Relaxed structures: P-3m1 Ba3MgNb2O9(0001) on P63/mmc MoSe2(0001)

2 cells of Ba3MgNb2O9(0001) on 6 of MoSe2(0001), with [2-1-10] along [1-100]; the film is strained by −0.5% and −0.5% in the plane and +0.4% along its normal. The learned potential PET-MAD placed the film on the substrate, for up to three pairs of terminations. DFT then relaxed up to 6 Å on each side of the interface, with the rest of the substrate held and the rest of the film rigid, and the same atoms of each slab alone.

The strained slab of P-3m1 Ba3MgNb2O9(0001) alone (18 Ba, 6 Mg, 12 Nb and 54 O atoms), relaxed in r2SCAN+rVV10:
90
Lattice="0 5.733 0 -9.9299 0 0 0 0 33.6" pbc="T T F"
Mg -1.6 0.992 6.662
O -0.868 2.58 7.214
O -3.327 0.879 7.277
Ba -8.08 0.963 7.349
O -0.612 5.323 7.304
Ba -3.449 3.816 7.442
O -5.695 2.359 7.471
O -8.271 3.727 7.466
O -5.784 5.301 7.488
Nb -4.953 0.944 8.377
Nb -9.845 3.837 8.359
O -9.127 2.336 9.647
O -6.597 0.974 9.709
O -4.043 2.381 9.694
Ba -6.587 3.815 9.655
O -1.648 3.845 9.653
O -9.062 5.244 9.678
O -4.075 5.24 9.699
Ba -1.614 0.951 9.837
Nb -8.223 0.951 10.962
Nb -3.276 3.818 10.953
O -9.845 0.953 12.013
O -7.434 2.35 12.012
O -2.463 2.421 12.009
O -4.88 3.82 12.013
O -2.469 5.217 12.012
O -7.428 5.287 12.009
Ba -4.926 0.952 12.064
Ba -9.891 3.819 12.064
Mg -1.615 0.952 13.245
Mg -6.58 3.818 13.245
Ba -8.236 0.952 14.426
Ba -3.272 3.819 14.426
O -3.314 0.95 14.479
O -5.731 2.35 14.479
O -0.767 2.421 14.48
O -8.279 3.816 14.479
O -0.766 5.216 14.479
O -5.732 5.288 14.48
Nb -4.927 0.951 15.523
Nb -9.892 3.818 15.523
O -6.581 0.951 16.793
Ba -1.617 0.952 16.795
O -9.064 2.384 16.794
O -4.1 2.385 16.798
Ba -6.582 3.819 16.795
O -1.616 3.817 16.793
O -9.065 5.252 16.798
O -4.099 5.251 16.794
Nb -8.236 0.951 18.066
Nb -3.271 3.818 18.066
O -9.845 0.953 19.113
O -7.434 2.35 19.112
O -2.463 2.421 19.109
O -4.88 3.82 19.113
O -2.469 5.217 19.112
O -7.428 5.287 19.109
Ba -4.926 0.952 19.164
Ba -9.891 3.819 19.164
Mg -1.615 0.952 20.345
Mg -6.58 3.818 20.345
Ba -8.236 0.952 21.526
Ba -3.272 3.819 21.526
O -3.314 0.95 21.579
O -5.731 2.35 21.579
O -0.767 2.421 21.58
O -8.279 3.816 21.579
O -0.766 5.216 21.579
O -5.732 5.288 21.58
Nb -4.922 0.953 22.642
Nb -9.906 3.821 22.63
Ba -6.585 3.82 23.744
O -6.544 0.952 23.933
Ba -1.61 0.953 23.938
O -9.034 2.402 23.93
O -4.138 2.379 23.898
O -1.599 3.82 23.882
O -9.032 5.227 23.932
O -4.139 5.256 23.898
Nb -8.29 0.956 25.232
Nb -3.237 3.819 25.21
O -9.861 0.943 26.13
O -2.445 2.426 26.104
O -2.457 5.215 26.111
Ba -4.744 0.954 26.154
O -7.465 2.325 26.345
O -4.849 3.805 26.328
Ba -0.118 3.827 26.255
O -7.449 5.323 26.339
Mg -6.585 3.821 26.927
